Relaxed structures from a DFT study of an adlayer of NiCp on Si-terminated NiSi2(111)

They can include metastable forms and reference structures, such as a clean host or a free molecule. Learned potentials proposed many of the starting structures, and made any amorphous part.

A slab (C15H15Ni51Si96), relaxed in rev-vdW-DF2 with the first 72 atoms held:
177
Lattice="13.3188 0 0 -6.6594 11.5344 0 0 0 30" pbc="T T F"
Si 2.22 0 6
Si 8.879 0 6
Si -1.11 1.922 6
Si 5.549 1.922 6
Si 2.22 3.845 6
Si 8.879 3.845 6
Si -1.11 5.767 6
Si 5.55 5.767 6
Si -4.44 7.69 6
Si 2.22 7.69 6
Si -1.11 9.612 6
Si 5.55 9.612 6
Ni 4.44 0 6.785
Ni 11.099 0 6.785
Ni 1.11 1.922 6.785
Ni 7.769 1.922 6.785
Ni -2.22 3.845 6.785
Ni 4.44 3.845 6.785
Ni 1.11 5.767 6.785
Ni 7.769 5.767 6.785
Ni -2.22 7.69 6.785
Ni 4.44 7.69 6.785
Ni -5.549 9.612 6.785
Ni 1.11 9.612 6.785
Si 0 0 7.57
Si 6.659 0 7.57
Si 3.33 1.922 7.57
Si 9.989 1.922 7.57
Si 0 3.845 7.57
Si 6.659 3.845 7.57
Si -3.33 5.767 7.57
Si 3.33 5.767 7.57
Si 0 7.69 7.57
Si 6.659 7.69 7.57
Si -3.33 9.612 7.57
Si 3.33 9.612 7.57
Si 4.44 0 9.139
Si 11.099 0 9.139
Si 1.11 1.922 9.139
Si 7.769 1.922 9.139
Si -2.22 3.845 9.139
Si 4.44 3.845 9.139
Si 1.11 5.767 9.139
Si 7.769 5.767 9.139
Si -2.22 7.69 9.139
Si 4.44 7.69 9.139
Si -5.549 9.612 9.139
Si 1.11 9.612 9.139
Ni 0 0 9.924
Ni 6.659 0 9.924
Ni 3.33 1.922 9.924
Ni 9.989 1.922 9.924
Ni 0 3.845 9.924
Ni 6.659 3.845 9.924
Ni -3.33 5.767 9.924
Ni 3.33 5.767 9.924
Ni 0 7.69 9.924
Ni 6.659 7.69 9.924
Ni -3.33 9.612 9.924
Ni 3.33 9.612 9.924
Si 2.22 0 10.709
Si 8.879 0 10.709
Si -1.11 1.922 10.709
Si 5.549 1.922 10.709
Si 2.22 3.845 10.709
Si 8.879 3.845 10.709
Si -1.11 5.767 10.709
Si 5.55 5.767 10.709
Si -4.44 7.69 10.709
Si 2.22 7.69 10.709
Si -1.11 9.612 10.709
Si 5.55 9.612 10.709
Si -0.003 0.011 12.271
Si 6.671 0.006 12.296
Si 3.351 1.936 12.268
Si 10.007 1.926 12.278
Si 0.003 3.863 12.273
Si 6.666 3.856 12.277
Si -3.317 5.791 12.277
Si 3.345 5.784 12.276
Si 0.004 7.713 12.294
Si 6.661 7.697 12.282
Si -3.313 9.617 12.278
Si 3.334 9.626 12.289
Ni 2.229 0.012 13.008
Ni 2.233 3.854 13.019
Ni 8.898 3.853 13.013
Ni 8.898 0.019 13.084
Ni -1.097 1.936 13.07
Ni 5.554 1.937 13.079
Ni -1.107 5.779 13.069
Ni 5.553 5.77 13.077
Ni -4.433 7.705 13.066
Ni 2.234 7.691 13.07
Ni -1.115 9.625 13.096
Ni 5.558 9.625 13.065
Si 1.12 1.929 13.847
Si 7.777 5.773 13.848
Si -5.539 9.622 13.845
Si 4.449 0.011 13.881
Si 11.112 0.01 13.88
Si 7.772 1.932 13.862
Si -2.211 3.849 13.866
Si 4.447 3.853 13.895
Si 1.111 5.774 13.85
Si -2.215 7.694 13.887
Si 4.451 7.697 13.857
Si 1.118 9.617 13.863
Si 2.244 0.03 15.298
Si 2.236 3.853 15.31
Si 8.883 3.864 15.304
Si 5.581 9.626 15.446
Si 8.896 0.019 15.5
Si -1.098 1.932 15.471
Si 5.555 1.939 15.487
Si -1.093 5.76 15.464
Si 5.561 5.78 15.481
Si -4.412 7.698 15.468
Si 2.235 7.706 15.477
Si -1.102 9.622 15.517
Ni 1.128 1.937 16.143
Ni 1.134 5.772 16.14
Ni 7.783 5.784 16.146
Ni 4.467 7.717 16.15
Ni -5.511 9.637 16.134
Ni 4.439 0.009 16.186
Ni 7.789 1.952 16.157
Ni 11.088 3.843 16.165
Ni 4.436 3.865 16.208
Ni -2.195 7.676 16.194
Ni 1.125 9.628 16.166
Ni 4.47 11.533 16.185
Si 0.029 7.68 16.938
Si 6.684 7.728 16.907
Si 3.351 9.619 16.928
Si 6.672 0.03 16.953
Si 3.372 1.941 17.049
Si 10.031 1.896 17.045
Si -0.06 3.843 16.972
Si 6.616 3.879 16.986
Si -3.297 5.813 16.975
Si 3.371 5.836 17.043
Si 6.631 11.531 16.954
Si -3.302 9.557 17.061
Ni 2.189 0.04 17.565
Ni 2.167 3.835 17.572
Ni 8.848 3.919 17.57
C 10.078 1.728 19.056
C 3.388 6.019 19.058
C -3.233 9.435 19.075
H 9.895 0.669 19.281
C 9.007 2.732 19.331
C 2.297 5.033 19.32
H 3.217 7.082 19.271
H -2.241 9.039 19.331
C -3.534 10.875 19.336
H -1.016 1.909 19.435
H 8.759 7.637 19.447
H 3.899 0.088 19.498
C 11.317 2.373 19.5
H 7.964 2.462 19.481
H 1.257 5.32 19.455
C 4.611 5.359 19.526
H 5.603 5.81 19.477
C -4.441 8.719 19.506
C -4.881 10.964 19.735
C 2.9 3.838 19.756
C 9.633 3.916 19.759
C -5.412 9.621 19.849
C 11.054 3.666 19.868
C 4.323 4.071 19.893
H 1.292 0.327 20.117
H 2.369 2.97 20.144
H 9.122 4.796 20.147
H 6.877 9.383 20.114
H 5.049 3.317 20.196
H -1.524 4.412 20.155

A slab (C20H20Ni52Si96), relaxed in rev-vdW-DF2 with the first 72 atoms held:
188
Lattice="13.3188 0 0 -6.6594 11.5344 0 0 0 30" pbc="T T F"
Si 2.22 0 6
Si 8.879 0 6
Si -1.11 1.922 6
Si 5.549 1.922 6
Si 2.22 3.845 6
Si 8.879 3.845 6
Si -1.11 5.767 6
Si 5.55 5.767 6
Si -4.44 7.69 6
Si 2.22 7.69 6
Si -1.11 9.612 6
Si 5.55 9.612 6
Ni 4.44 0 6.785
Ni 11.099 0 6.785
Ni 1.11 1.922 6.785
Ni 7.769 1.922 6.785
Ni -2.22 3.845 6.785
Ni 4.44 3.845 6.785
Ni 1.11 5.767 6.785
Ni 7.769 5.767 6.785
Ni -2.22 7.69 6.785
Ni 4.44 7.69 6.785
Ni -5.549 9.612 6.785
Ni 1.11 9.612 6.785
Si 0 0 7.57
Si 6.659 0 7.57
Si 3.33 1.922 7.57
Si 9.989 1.922 7.57
Si 0 3.845 7.57
Si 6.659 3.845 7.57
Si -3.33 5.767 7.57
Si 3.33 5.767 7.57
Si 0 7.69 7.57
Si 6.659 7.69 7.57
Si -3.33 9.612 7.57
Si 3.33 9.612 7.57
Si 4.44 0 9.139
Si 11.099 0 9.139
Si 1.11 1.922 9.139
Si 7.769 1.922 9.139
Si -2.22 3.845 9.139
Si 4.44 3.845 9.139
Si 1.11 5.767 9.139
Si 7.769 5.767 9.139
Si -2.22 7.69 9.139
Si 4.44 7.69 9.139
Si -5.549 9.612 9.139
Si 1.11 9.612 9.139
Ni 0 0 9.924
Ni 6.659 0 9.924
Ni 3.33 1.922 9.924
Ni 9.989 1.922 9.924
Ni 0 3.845 9.924
Ni 6.659 3.845 9.924
Ni -3.33 5.767 9.924
Ni 3.33 5.767 9.924
Ni 0 7.69 9.924
Ni 6.659 7.69 9.924
Ni -3.33 9.612 9.924
Ni 3.33 9.612 9.924
Si 2.22 0 10.709
Si 8.879 0 10.709
Si -1.11 1.922 10.709
Si 5.549 1.922 10.709
Si 2.22 3.845 10.709
Si 8.879 3.845 10.709
Si -1.11 5.767 10.709
Si 5.55 5.767 10.709
Si -4.44 7.69 10.709
Si 2.22 7.69 10.709
Si -1.11 9.612 10.709
Si 5.55 9.612 10.709
Si 0.003 0.014 12.281
Si 6.663 0.014 12.281
Si 3.341 1.939 12.281
Si 10 1.939 12.281
Si 0.012 3.852 12.283
Si 6.671 3.852 12.283
Si -3.326 5.782 12.281
Si 3.333 5.782 12.281
Si 0.011 7.706 12.281
Si 6.67 7.706 12.281
Si -3.318 9.619 12.283
Si 3.341 9.619 12.283
Ni 2.229 0.005 13.022
Ni 8.888 0.005 13.022
Ni -1.101 5.773 13.022
Ni 5.558 5.772 13.022
Ni -1.106 1.933 13.073
Ni 5.553 1.933 13.073
Ni 2.23 3.857 13.065
Ni 8.89 3.857 13.065
Ni -4.436 7.7 13.073
Ni 2.224 7.7 13.073
Ni -1.099 9.625 13.065
Ni 5.56 9.625 13.065
Si 4.447 0.005 13.879
Si 11.106 0.005 13.879
Si 1.116 1.932 13.85
Si 7.776 1.932 13.85
Si -2.215 3.85 13.883
Si 4.444 3.85 13.883
Si 1.117 5.772 13.879
Si 7.777 5.772 13.879
Si -2.213 7.699 13.85
Si 4.446 7.699 13.85
Si -5.545 9.617 13.883
Si 1.114 9.617 13.883
Si 2.231 0.029 15.32
Si 8.891 0.029 15.32
Si -1.098 5.796 15.32
Si 5.561 5.796 15.32
Si -1.104 1.952 15.494
Si 5.556 1.952 15.494
Si 2.244 3.881 15.483
Si 8.904 3.881 15.483
Si -4.433 7.72 15.494
Si 2.226 7.72 15.494
Si -1.085 9.648 15.483
Si 5.574 9.648 15.483
Ni 1.132 1.947 16.12
Ni 7.791 1.947 16.121
Ni -2.198 7.714 16.12
Ni 4.462 7.714 16.12
Ni 4.436 0.027 16.178
Ni 11.095 0.026 16.177
Ni -2.195 3.887 16.188
Ni 4.464 3.887 16.188
Ni 1.106 5.794 16.178
Ni 7.766 5.794 16.177
Ni -5.525 9.654 16.188
Ni 1.134 9.654 16.188
Si 6.616 0.057 16.994
Si 13.274 0.057 16.993
Si 3.357 2.006 16.991
Si 10.017 2.006 16.991
Si 3.286 5.825 16.994
Si 9.945 5.824 16.993
Si 0.027 7.773 16.991
Si 6.687 7.773 16.991
Si 0.055 3.836 17.056
Si 6.713 3.836 17.055
Si -3.275 9.603 17.056
Si 3.383 9.603 17.055
Ni 2.195 0.09 17.583
Ni 8.856 0.09 17.584
Ni -1.135 5.857 17.583
Ni 5.526 5.857 17.584
C 0.097 3.654 19.07
C 6.755 3.652 19.069
C -3.233 9.421 19.07
C 3.424 9.418 19.069
H -0.081 2.591 19.278
H 6.57 2.589 19.276
C -0.978 4.654 19.343
C 5.686 4.657 19.345
H -3.413 8.358 19.277
H 3.239 8.356 19.275
C -4.308 10.421 19.343
C 2.356 10.424 19.345
H 2.314 3.832 19.475
H 8.973 3.816 19.468
C 1.329 4.298 19.532
C 7.992 4.288 19.527
H -2.023 4.384 19.48
H 4.64 4.393 19.486
H -1.017 9.597 19.475
H 5.643 9.58 19.468
C -2.001 10.064 19.532
C 4.662 10.054 19.527
H -5.353 10.152 19.48
H 1.31 10.161 19.487
C 2.971 0.069 19.782
C 9.643 0.069 19.784
C -0.36 5.837 19.782
C 6.313 5.837 19.783
C 1.06 5.59 19.903
C 7.732 5.582 19.899
C 4.403 11.347 19.9
C -2.269 11.356 19.903
H 5.127 0.565 20.207
H 11.804 0.552 20.201
H 2.454 0.947 20.169
H 9.132 0.95 20.171
H 1.796 6.335 20.207
H 8.473 6.322 20.201
H -0.878 6.714 20.168
H 5.801 6.717 20.17

A slab (C20H20Ni52Si96), relaxed in rev-vdW-DF2 with the first 72 atoms held:
188
Lattice="13.3188 0 0 -6.6594 11.5344 0 0 0 30" pbc="T T F"
Si 2.22 0 6
Si 8.879 0 6
Si -1.11 1.922 6
Si 5.549 1.922 6
Si 2.22 3.845 6
Si 8.879 3.845 6
Si -1.11 5.767 6
Si 5.55 5.767 6
Si -4.44 7.69 6
Si 2.22 7.69 6
Si -1.11 9.612 6
Si 5.55 9.612 6
Ni 4.44 0 6.785
Ni 11.099 0 6.785
Ni 1.11 1.922 6.785
Ni 7.769 1.922 6.785
Ni -2.22 3.845 6.785
Ni 4.44 3.845 6.785
Ni 1.11 5.767 6.785
Ni 7.769 5.767 6.785
Ni -2.22 7.69 6.785
Ni 4.44 7.69 6.785
Ni -5.549 9.612 6.785
Ni 1.11 9.612 6.785
Si 0 0 7.57
Si 6.659 0 7.57
Si 3.33 1.922 7.57
Si 9.989 1.922 7.57
Si 0 3.845 7.57
Si 6.659 3.845 7.57
Si -3.33 5.767 7.57
Si 3.33 5.767 7.57
Si 0 7.69 7.57
Si 6.659 7.69 7.57
Si -3.33 9.612 7.57
Si 3.33 9.612 7.57
Si 4.44 0 9.139
Si 11.099 0 9.139
Si 1.11 1.922 9.139
Si 7.769 1.922 9.139
Si -2.22 3.845 9.139
Si 4.44 3.845 9.139
Si 1.11 5.767 9.139
Si 7.769 5.767 9.139
Si -2.22 7.69 9.139
Si 4.44 7.69 9.139
Si -5.549 9.612 9.139
Si 1.11 9.612 9.139
Ni 0 0 9.924
Ni 6.659 0 9.924
Ni 3.33 1.922 9.924
Ni 9.989 1.922 9.924
Ni 0 3.845 9.924
Ni 6.659 3.845 9.924
Ni -3.33 5.767 9.924
Ni 3.33 5.767 9.924
Ni 0 7.69 9.924
Ni 6.659 7.69 9.924
Ni -3.33 9.612 9.924
Ni 3.33 9.612 9.924
Si 2.22 0 10.709
Si 8.879 0 10.709
Si -1.11 1.922 10.709
Si 5.549 1.922 10.709
Si 2.22 3.845 10.709
Si 8.879 3.845 10.709
Si -1.11 5.767 10.709
Si 5.55 5.767 10.709
Si -4.44 7.69 10.709
Si 2.22 7.69 10.709
Si -1.11 9.612 10.709
Si 5.55 9.612 10.709
Si 0.018 0.012 12.281
Si 6.66 0.015 12.28
Si 3.341 1.93 12.291
Si 9.995 1.955 12.275
Si 0.012 3.868 12.286
Si 6.675 3.853 12.279
Si -3.312 5.78 12.281
Si 3.331 5.783 12.281
Si 0.012 7.697 12.291
Si 6.665 7.722 12.275
Si -3.317 9.635 12.286
Si 3.345 9.62 12.279
Ni 8.895 0.019 13.006
Ni -1.106 1.938 13.02
Ni 5.565 5.786 13.006
Ni -4.436 7.705 13.02
Ni 2.228 0.007 13.083
Ni 5.565 1.938 13.07
Ni 2.232 3.858 13.067
Ni 8.892 3.865 13.085
Ni -1.102 5.774 13.083
Ni 2.236 7.705 13.07
Ni -1.098 9.625 13.067
Ni 5.562 9.632 13.085
Si 4.444 0.013 13.879
Si 11.105 0.012 13.864
Si 1.115 1.932 13.861
Si 7.779 1.936 13.867
Si -2.213 3.857 13.905
Si 4.451 3.86 13.851
Si 1.115 5.78 13.879
Si 7.776 5.779 13.864
Si -2.215 7.699 13.861
Si 4.449 7.703 13.867
Si -5.543 9.624 13.905
Si 1.121 9.628 13.851
Si 8.882 0.033 15.302
Si 12.191 1.933 15.323
Si 5.552 5.8 15.302
Si 8.861 7.7 15.323
Si 2.213 0.034 15.504
Si 5.554 1.954 15.473
Si 2.215 3.875 15.475
Si 8.887 3.868 15.509
Si -1.117 5.801 15.504
Si 2.224 7.721 15.473
Si -1.115 9.642 15.475
Si 5.557 9.636 15.509
Ni 1.091 1.957 16.149
Ni 4.444 3.881 16.137
Ni -2.239 7.724 16.149
Ni 1.114 9.649 16.137
Ni 4.444 0.048 16.176
Ni 11.075 0.017 16.154
Ni 7.784 1.936 16.151
Ni -2.211 3.863 16.216
Ni 1.114 5.815 16.176
Ni 7.745 5.785 16.154
Ni 4.454 7.703 16.151
Ni -5.54 9.63 16.216
Si 3.317 1.971 16.942
Si -0.012 7.738 16.942
Si 6.603 0.025 16.963
Si 9.986 5.736 17.006
Si 3.273 5.792 16.963
Si 6.656 11.504 17.006
Si 9.958 1.967 17.077
Si 6.652 3.794 17.055
Si 0.035 3.927 17.058
Si 6.629 7.734 17.077
Si 3.322 9.561 17.055
Si -3.295 9.694 17.058
Ni 8.813 0.033 17.576
Ni 12.208 1.911 17.589
Ni 5.483 5.8 17.576
Ni 8.879 7.678 17.589
C 6.754 3.619 19.068
C 0.212 4.045 19.079
C 3.424 9.387 19.068
C -3.117 9.812 19.079
H 7.752 3.217 19.287
H 1.239 4.386 19.256
C 6.463 5.058 19.329
H 4.422 8.984 19.287
H -2.09 10.153 19.256
C 3.133 10.825 19.329
H 10.572 0.04 19.435
C -0.164 2.634 19.372
H 7.242 5.808 19.435
C -3.493 8.401 19.372
H 2.36 0.163 19.452
H 0.562 1.838 19.523
H 5.433 1.826 19.473
C 5.557 2.908 19.523
C -0.926 4.844 19.53
H -0.97 5.931 19.452
H -2.766 7.605 19.522
H 2.102 7.593 19.473
C 2.227 8.675 19.523
C -4.256 10.611 19.531
C -1.496 2.64 19.82
C 5.128 5.155 19.764
C -4.825 8.406 19.82
C 1.799 10.923 19.763
C 4.597 3.815 19.89
C -1.943 4.01 19.92
C 1.267 9.583 19.89
C -5.272 9.776 19.921
H 7.981 0.291 20.145
H 4.651 6.057 20.145
H 11.29 1.785 20.231
H 3.577 3.577 20.189
H 10.374 4.318 20.219
H 7.962 7.551 20.231
H 0.247 9.345 20.189
H 7.045 10.083 20.22

A slab (C25H25Ni53Si96), relaxed in rev-vdW-DF2 with the first 72 atoms held:
199
Lattice="13.3188 0 0 -6.6594 11.5344 0 0 0 30" pbc="T T F"
Si 2.22 0 6
Si 8.879 0 6
Si -1.11 1.922 6
Si 5.549 1.922 6
Si 2.22 3.845 6
Si 8.879 3.845 6
Si -1.11 5.767 6
Si 5.55 5.767 6
Si -4.44 7.69 6
Si 2.22 7.69 6
Si -1.11 9.612 6
Si 5.55 9.612 6
Ni 4.44 0 6.785
Ni 11.099 0 6.785
Ni 1.11 1.922 6.785
Ni 7.769 1.922 6.785
Ni -2.22 3.845 6.785
Ni 4.44 3.845 6.785
Ni 1.11 5.767 6.785
Ni 7.769 5.767 6.785
Ni -2.22 7.69 6.785
Ni 4.44 7.69 6.785
Ni -5.549 9.612 6.785
Ni 1.11 9.612 6.785
Si 0 0 7.57
Si 6.659 0 7.57
Si 3.33 1.922 7.57
Si 9.989 1.922 7.57
Si 0 3.845 7.57
Si 6.659 3.845 7.57
Si -3.33 5.767 7.57
Si 3.33 5.767 7.57
Si 0 7.69 7.57
Si 6.659 7.69 7.57
Si -3.33 9.612 7.57
Si 3.33 9.612 7.57
Si 4.44 0 9.139
Si 11.099 0 9.139
Si 1.11 1.922 9.139
Si 7.769 1.922 9.139
Si -2.22 3.845 9.139
Si 4.44 3.845 9.139
Si 1.11 5.767 9.139
Si 7.769 5.767 9.139
Si -2.22 7.69 9.139
Si 4.44 7.69 9.139
Si -5.549 9.612 9.139
Si 1.11 9.612 9.139
Ni 0 0 9.924
Ni 6.659 0 9.924
Ni 3.33 1.922 9.924
Ni 9.989 1.922 9.924
Ni 0 3.845 9.924
Ni 6.659 3.845 9.924
Ni -3.33 5.767 9.924
Ni 3.33 5.767 9.924
Ni 0 7.69 9.924
Ni 6.659 7.69 9.924
Ni -3.33 9.612 9.924
Ni 3.33 9.612 9.924
Si 2.22 0 10.709
Si 8.879 0 10.709
Si -1.11 1.922 10.709
Si 5.549 1.922 10.709
Si 2.22 3.845 10.709
Si 8.879 3.845 10.709
Si -1.11 5.767 10.709
Si 5.55 5.767 10.709
Si -4.44 7.69 10.709
Si 2.22 7.69 10.709
Si -1.11 9.612 10.709
Si 5.55 9.612 10.709
Si 0.019 0.006 12.28
Si 6.65 0.016 12.286
Si 3.338 1.93 12.293
Si 9.993 1.952 12.274
Si 0.018 3.867 12.288
Si 6.668 3.852 12.278
Si -3.308 5.779 12.284
Si 3.332 5.779 12.284
Si 0.013 7.696 12.294
Si 6.673 7.714 12.277
Si -3.319 9.636 12.286
Si 3.347 9.611 12.282
Ni 8.89 0.012 12.993
Ni -1.102 1.933 13.008
Ni 5.565 5.782 13.004
Ni -4.423 7.703 13.031
Ni 2.221 0.009 13.083
Ni 5.553 1.946 13.079
Ni 2.233 3.856 13.072
Ni 8.885 3.864 13.072
Ni -1.096 5.773 13.083
Ni 2.237 7.699 13.07
Ni -1.107 9.623 13.06
Ni 5.569 9.619 13.082
Si 11.106 0.005 13.839
Si 7.772 1.931 13.848
Si 1.113 9.618 13.833
Si 4.438 0.01 13.882
Si 1.117 1.937 13.872
Si -2.216 3.853 13.876
Si 4.44 3.87 13.889
Si 1.12 5.772 13.894
Si 7.771 5.779 13.861
Si -2.197 7.694 13.888
Si 4.448 7.693 13.874
Si -5.532 9.62 13.911
Si 8.876 0.01 15.282
Si 12.196 1.929 15.304
Si 5.55 5.8 15.309
Si -4.419 7.697 15.335
Si 2.21 0.035 15.508
Si 5.538 1.967 15.487
Si 2.236 3.879 15.504
Si 8.871 3.861 15.487
Si -1.103 5.786 15.509
Si 2.232 7.701 15.482
Si -1.125 9.639 15.486
Si 5.589 9.613 15.497
Ni 11.092 0.005 16.117
Ni 7.777 1.924 16.12
Ni 7.752 5.79 16.146
Ni 1.096 9.626 16.109
Ni 4.429 0.055 16.175
Ni 1.087 1.955 16.159
Ni 11.085 3.837 16.168
Ni 4.437 3.897 16.185
Ni 1.123 5.774 16.18
Ni -2.187 7.703 16.188
Ni 4.456 7.701 16.164
Ni -5.511 9.616 16.228
Si 6.602 0.018 16.936
Si 3.35 9.618 16.945
Si 3.312 1.979 16.957
Si 6.672 3.798 17.028
Si -0.014 3.909 17.03
Si 9.989 5.719 16.985
Si 6.662 11.472 17.012
Si 9.96 1.948 17.061
Si 0.081 7.689 17.053
Si 6.637 7.724 17.079
Si -3.261 9.676 17.067
Si 3.2 5.895 17.232
Ni 8.806 0.06 17.533
Ni 12.193 1.846 17.56
Ni 5.481 5.794 17.577
Ni -4.423 7.666 17.599
Ni 1.426 6.53 18.59
H 2.731 8.395 18.832
C 3.191 9.403 18.911
C 6.885 3.608 19.021
C -0.056 4.065 19.015
C -3.021 9.767 19.077
H 7.903 3.232 19.185
H -1.977 10.069 19.228
C -0.298 2.624 19.331
H 0.906 4.503 19.337
C 6.548 5.027 19.316
H -1.46 5.808 19.265
H 5.642 1.757 19.405
C -1.302 4.741 19.394
H 7.297 5.808 19.409
C -3.438 8.369 19.377
H 5.337 8.945 19.407
H 1.24 10.472 19.417
C 2.33 10.507 19.41
H 2.527 0.157 19.48
H 0.502 1.913 19.533
C 5.726 2.842 19.48
H -2.732 7.553 19.512
C 4.464 9.575 19.583
C -4.12 10.604 19.557
C 11.681 2.505 19.737
C 11.09 3.819 19.796
C 5.221 5.065 19.769
C 4.736 3.706 19.871
C -4.757 8.419 19.858
C -5.153 9.803 19.97
H 11.223 1.598 20.114
H 10.053 4.027 20.062
H 3.724 3.426 20.158
H 4.719 5.941 20.171
H 0.833 8.551 20.189
H 8.008 7.579 20.274
H 7.187 10.146 20.296
C 3.094 11.256 20.305
H 3.189 7.243 20.405
C 0.955 7.501 20.439
C 4.402 10.695 20.391
C 2.208 6.788 20.517
H 9.386 0.576 20.874
H 5.218 11.094 20.993
C 0.002 6.752 21.191
C 1.97 5.619 21.317
H -1.041 7.03 21.337
H 2.72 4.875 21.579
C 0.631 5.612 21.725
H 0.144 4.832 22.308

A slab (C25H25Ni53Si96), relaxed in rev-vdW-DF2 with the first 72 atoms held:
199
Lattice="13.3188 0 0 -6.6594 11.5344 0 0 0 30" pbc="T T F"
Si 2.22 0 6
Si 8.879 0 6
Si -1.11 1.922 6
Si 5.549 1.922 6
Si 2.22 3.845 6
Si 8.879 3.845 6
Si -1.11 5.767 6
Si 5.55 5.767 6
Si -4.44 7.69 6
Si 2.22 7.69 6
Si -1.11 9.612 6
Si 5.55 9.612 6
Ni 4.44 0 6.785
Ni 11.099 0 6.785
Ni 1.11 1.922 6.785
Ni 7.769 1.922 6.785
Ni -2.22 3.845 6.785
Ni 4.44 3.845 6.785
Ni 1.11 5.767 6.785
Ni 7.769 5.767 6.785
Ni -2.22 7.69 6.785
Ni 4.44 7.69 6.785
Ni -5.549 9.612 6.785
Ni 1.11 9.612 6.785
Si 0 0 7.57
Si 6.659 0 7.57
Si 3.33 1.922 7.57
Si 9.989 1.922 7.57
Si 0 3.845 7.57
Si 6.659 3.845 7.57
Si -3.33 5.767 7.57
Si 3.33 5.767 7.57
Si 0 7.69 7.57
Si 6.659 7.69 7.57
Si -3.33 9.612 7.57
Si 3.33 9.612 7.57
Si 4.44 0 9.139
Si 11.099 0 9.139
Si 1.11 1.922 9.139
Si 7.769 1.922 9.139
Si -2.22 3.845 9.139
Si 4.44 3.845 9.139
Si 1.11 5.767 9.139
Si 7.769 5.767 9.139
Si -2.22 7.69 9.139
Si 4.44 7.69 9.139
Si -5.549 9.612 9.139
Si 1.11 9.612 9.139
Ni 0 0 9.924
Ni 6.659 0 9.924
Ni 3.33 1.922 9.924
Ni 9.989 1.922 9.924
Ni 0 3.845 9.924
Ni 6.659 3.845 9.924
Ni -3.33 5.767 9.924
Ni 3.33 5.767 9.924
Ni 0 7.69 9.924
Ni 6.659 7.69 9.924
Ni -3.33 9.612 9.924
Ni 3.33 9.612 9.924
Si 2.22 0 10.709
Si 8.879 0 10.709
Si -1.11 1.922 10.709
Si 5.549 1.922 10.709
Si 2.22 3.845 10.709
Si 8.879 3.845 10.709
Si -1.11 5.767 10.709
Si 5.55 5.767 10.709
Si -4.44 7.69 10.709
Si 2.22 7.69 10.709
Si -1.11 9.612 10.709
Si 5.55 9.612 10.709
Si 6.682 0.009 12.279
Si 13.312 0.003 12.291
Si 3.327 1.936 12.273
Si 10.002 1.937 12.281
Si -0.002 3.856 12.286
Si 6.676 3.874 12.295
Si -3.321 5.774 12.285
Si 3.352 5.787 12.276
Si 0.006 7.696 12.288
Si 6.657 7.701 12.287
Si -3.313 9.62 12.267
Si 3.347 9.625 12.285
Ni 5.547 1.94 12.982
Ni 2.236 3.875 13.035
Ni -4.434 7.713 13.025
Ni 2.233 7.691 13.033
Ni -4.43 11.521 13.036
Ni 8.907 0.013 13.073
Ni 12.2 1.928 13.076
Ni 8.899 3.857 13.079
Ni -1.109 5.77 13.076
Ni 5.55 5.79 13.096
Ni -1.1 9.624 13.065
Ni 5.55 9.613 13.09
Si 4.441 0.011 13.832
Si 1.127 1.931 13.755
Si 7.768 1.929 13.835
Si -2.206 3.839 13.937
Si 4.441 3.861 13.871
Si 1.114 5.764 13.876
Si 7.777 5.779 13.852
Si -2.214 7.693 13.863
Si -5.557 9.626 13.892
Si 1.125 9.62 13.858
Si 4.463 11.53 13.928
Si 4.448 7.703 13.955
Si 5.577 1.942 15.264
Si -4.426 7.717 15.322
Si 2.237 7.692 15.327
Si 2.253 0 15.42
Si 2.273 3.893 15.445
Si 8.938 0.006 15.467
Si -1.094 1.93 15.465
Si 8.921 3.873 15.5
Si -1.102 5.756 15.493
Si 5.569 5.779 15.54
Si -1.094 9.633 15.456
Si 5.561 9.575 15.532
Ni 1.159 1.952 15.972
Ni 4.441 0.028 16.112
Ni 7.798 1.94 16.115
Ni 7.811 5.806 16.125
Ni -2.219 7.693 16.15
Ni 4.454 3.846 16.158
Ni 1.129 5.767 16.175
Ni -5.508 9.636 16.197
Ni 1.127 9.644 16.16
Ni 4.561 11.519 16.249
Ni -2.184 3.807 16.297
Ni 4.429 7.684 16.286
Si -0.055 7.73 16.937
Si 0.003 11.531 16.922
Si 0.165 0.107 16.99
Si 10.003 1.83 16.983
Si 0.116 3.763 16.983
Si 6.726 3.862 17
Si -3.289 5.731 17
Si 6.632 7.691 17.039
Si -3.235 9.648 17.016
Si 3.22 1.916 17.084
Si 3.378 5.717 17.166
Si 3.288 9.8 17.227
Ni 5.504 1.882 17.477
Ni 8.878 7.66 17.597
Ni 2.159 7.766 17.563
Ni 1.256 1.875 18.404
Ni 10.128 0.155 18.565
H 6.087 5.26 18.696
C 6.547 4.28 18.923
C -3.011 9.817 19.005
H 7.809 1.594 19.116
H 4.622 3.093 19.241
C 3.179 5.582 19.201
H 0.979 6.171 19.2
H -3.048 10.893 19.198
C 2.01 6.51 19.253
C -4.18 8.941 19.316
H 3.008 4.522 19.406
H -5.196 9.311 19.441
H -0.82 9.416 19.382
C -1.844 9.053 19.452
C 8.594 1.045 19.619
C 5.644 3.291 19.565
H 8.565 4.997 19.637
H 1.146 10.494 19.617
H -1.214 2.471 19.663
C 7.691 4.379 19.832
C -3.68 7.709 19.772
C 2.45 7.742 19.769
C -0.192 2.198 19.895
C 4.236 6.304 19.92
C -2.24 7.811 19.873
C 1.936 11.189 19.887
H 6.407 11.485 19.903
C 0.325 0.866 19.997
C 9.818 1.593 20.144
H 10.082 2.647 20.116
C 0.882 3.106 20.126
H 1.79 8.546 20.085
H 0.805 4.189 20.152
H 5.21 5.903 20.18
H 9.033 6.917 20.209
H -1.582 7.003 20.193
C 3.828 7.574 20.193
C 1.72 0.958 20.279
C 2.065 2.341 20.35
H 2.386 0.124 20.474
H 3.046 2.734 20.607
H 4.46 8.339 20.639
C 3.149 10.885 20.6
C 6.223 2.875 20.742
C 10.534 0.549 20.784
C 7.477 3.559 20.912
H 3.422 9.921 21.007
H 11.467 0.649 21.327
H 5.811 2.139 21.434
H 8.156 3.412 21.751
